Relaxed structures: F-43m GaSb(110) on Fd-3m MgSc2S4(110)

3 cells of GaSb(110) on 1 of MgSc2S4(110), with [1-1-2] along [1-10]; the film is strained by +0.5% and +0.5% in the plane and −0.1% along its normal. The learned potential PET-MAD placed the film on the substrate, for up to three pairs of terminations. DFT then relaxed up to 6 Å on each side of the interface, with the rest of the substrate held and the rest of the film rigid, and the same atoms of each slab alone.

The interface (33 Ga, 10 Mg, 40 S, 33 Sb and 20 Sc atoms), relaxed in r2SCAN+rVV10:
136
Lattice="7.5195 0 0 0 10.6342 0 0 0 56" pbc="T T F"
S 3.776 6.367 6.921
S 3.757 1.553 7.258
Sc 3.76 4.106 7.441
Mg 3.76 7.926 8.752
S 1.801 9.395 8.997
S 5.714 9.401 9.002
Sc 2.06 1.17 9.1
Sc 5.458 1.175 9.099
S 1.918 3.827 9.054
S 5.599 3.829 9.059
Mg -0.001 5.178 9.325
S 0.001 1.29 10.651
Sc 0 9.346 10.764
S 3.757 1.477 10.872
Sc 3.76 4.069 10.951
S 3.759 6.582 10.973
S 7.518 6.778 11.011
Mg 3.76 0 12.762
Mg 0 2.659 12.762
S 1.991 4.066 12.762
S 5.529 4.066 12.762
Sc 1.88 6.646 12.762
Sc 5.64 6.646 12.762
S 1.769 9.226 12.762
S 5.751 9.226 12.762
S 3.76 6.568 14.53
S 0 6.725 14.53
Sc 3.76 3.988 14.641
Sc 0 9.305 14.641
S 0 1.251 14.752
S 3.76 1.408 14.752
Sc 1.88 1.329 16.521
Sc 5.64 1.329 16.521
S 1.991 3.909 16.521
S 5.529 3.909 16.521
Mg 0 5.317 16.521
Mg 3.76 7.976 16.521
S 1.769 9.383 16.521
S 5.751 9.383 16.521
S 0 1.251 18.29
S 3.76 1.408 18.29
Sc 3.76 3.988 18.401
Sc 0 9.305 18.401
S 3.76 6.568 18.512
S 0 6.725 18.512
S 1.961 4.077 20.198
S 5.565 4.072 20.2
Mg 3.742 10.518 20.195
Mg 0.008 2.617 20.312
Sc 1.87 6.677 20.297
Sc 5.646 6.671 20.29
S 1.708 9.221 20.346
S 5.775 9.215 20.298
Sc 3.766 3.976 21.959
S 3.756 6.553 22.051
S 7.516 6.694 22.126
S 3.734 1.367 22.163
S 0.032 1.223 22.343
Sc 7.452 9.253 22.332
S 1.901 3.735 23.697
Sc 5.528 1.252 23.836
S 5.614 3.915 23.771
Sc 1.973 1.255 23.998
Mg 3.553 8.071 24.049
S 5.606 9.436 24.057
S 1.597 9.486 24.222
Mg 0.144 5.407 24.253
Sc 3.728 4.187 25.344
S 2.323 6.267 25.485
S 4.008 1.713 25.85
Sb 0.637 1.768 26.911
Sb 5.856 5.376 27.085
Sb 3.562 9.089 27.216
Ga 5.686 2.641 27.418
Ga 3.36 6.518 27.56
Ga 1.095 9.891 27.598
Ga 1.843 2.616 29.237
Sb 1.937 5.282 29.402
Ga 6.952 6.17 29.381
Sb 6.981 8.835 29.398
Sb 4.388 1.81 29.526
Ga 4.51 9.814 29.504
Sb 0.678 1.775 31.506
Ga 5.709 2.707 31.607
Sb 5.702 5.343 31.563
Ga 3.184 6.181 31.561
Sb 3.218 8.845 31.579
Ga 0.715 9.741 31.559
Sb 4.448 1.773 33.715
Ga 1.946 2.661 33.715
Sb 1.941 5.317 33.715
Ga 6.959 6.206 33.715
Sb 6.954 8.862 33.715
Ga 4.453 9.751 33.715
Sb 0.688 1.773 35.872
Ga 5.706 2.661 35.872
Sb 5.701 5.317 35.872
Ga 3.199 6.206 35.872
Sb 3.195 8.862 35.872
Ga 0.693 9.751 35.872
Sb 4.448 1.773 38.029
Ga 1.946 2.661 38.029
Sb 1.941 5.317 38.029
Ga 6.959 6.206 38.029
Sb 6.954 8.862 38.029
Ga 4.453 9.751 38.029
Sb 0.688 1.773 40.186
Ga 5.706 2.661 40.186
Sb 5.701 5.317 40.186
Ga 3.199 6.206 40.186
Sb 3.195 8.862 40.186
Ga 0.693 9.751 40.186
Sb 4.448 1.773 42.343
Ga 1.946 2.661 42.343
Sb 1.941 5.317 42.343
Ga 6.959 6.206 42.343
Sb 6.954 8.862 42.343
Ga 4.453 9.751 42.343
Sb 0.708 1.785 44.517
Ga 5.719 2.669 44.485
Sb 5.721 5.33 44.517
Ga 3.212 6.213 44.485
Sb 3.215 8.874 44.517
Ga 0.706 9.758 44.485
Sb 4.434 1.763 46.625
Sb 1.928 5.308 46.625
Sb 6.941 8.852 46.625
Ga 1.926 2.645 46.743
Ga 6.939 6.19 46.743
Ga 4.432 9.735 46.743
Ga 6.074 2.933 48.299
Ga 3.568 6.477 48.299
Ga 1.061 10.022 48.299
Sb 0.852 1.897 49.07
Sb 5.865 5.442 49.07
Sb 3.359 8.986 49.07

The strained slab of F-43m GaSb(110) alone (33 Ga and 33 Sb atoms), relaxed in r2SCAN+rVV10:
66
Lattice="7.5195 0 0 0 10.6342 0 0 0 35.84" pbc="T T F"
Sb 0.856 1.896 6.893
Sb 5.868 5.439 6.894
Sb 3.361 8.984 6.894
Ga 6.073 2.926 7.652
Ga 3.567 6.471 7.652
Ga 1.06 10.017 7.652
Ga 1.914 2.654 9.223
Ga 6.927 6.199 9.224
Ga 4.42 9.743 9.224
Sb 4.424 1.768 9.327
Sb 1.917 5.313 9.327
Sb 6.931 8.858 9.327
Sb 0.699 1.794 11.434
Sb 5.712 5.338 11.434
Sb 3.206 8.883 11.434
Ga 5.709 2.679 11.47
Ga 3.202 6.223 11.47
Ga 0.696 9.769 11.47
Sb 4.439 1.789 13.607
Ga 1.937 2.677 13.607
Sb 1.932 5.333 13.607
Ga 6.95 6.222 13.607
Sb 6.945 8.878 13.607
Ga 4.443 9.767 13.607
Sb 0.679 1.789 15.764
Ga 5.696 2.677 15.764
Sb 5.692 5.333 15.764
Ga 3.19 6.222 15.764
Sb 3.185 8.878 15.764
Ga 0.683 9.767 15.764
Sb 4.439 1.789 17.921
Ga 1.937 2.677 17.921
Sb 1.932 5.333 17.921
Ga 6.95 6.222 17.921
Sb 6.945 8.878 17.921
Ga 4.443 9.767 17.921
Sb 0.679 1.789 20.078
Ga 5.696 2.677 20.078
Sb 5.692 5.333 20.078
Ga 3.19 6.222 20.078
Sb 3.185 8.878 20.078
Ga 0.683 9.767 20.078
Sb 4.439 1.789 22.235
Ga 1.937 2.677 22.235
Sb 1.932 5.333 22.235
Ga 6.95 6.222 22.235
Sb 6.945 8.878 22.235
Ga 4.443 9.767 22.235
Sb 0.699 1.801 24.409
Ga 5.709 2.685 24.377
Sb 5.712 5.346 24.409
Ga 3.203 6.229 24.377
Sb 3.205 8.89 24.409
Ga 0.696 9.774 24.377
Sb 4.425 1.779 26.517
Sb 1.918 5.324 26.517
Sb 6.931 8.868 26.517
Ga 1.916 2.661 26.635
Ga 6.929 6.206 26.635
Ga 4.423 9.751 26.635
Ga 6.065 2.949 28.192
Ga 3.559 6.493 28.192
Ga 1.052 10.038 28.192
Sb 0.843 1.913 28.963
Sb 5.856 5.458 28.963
Sb 3.349 9.002 28.963
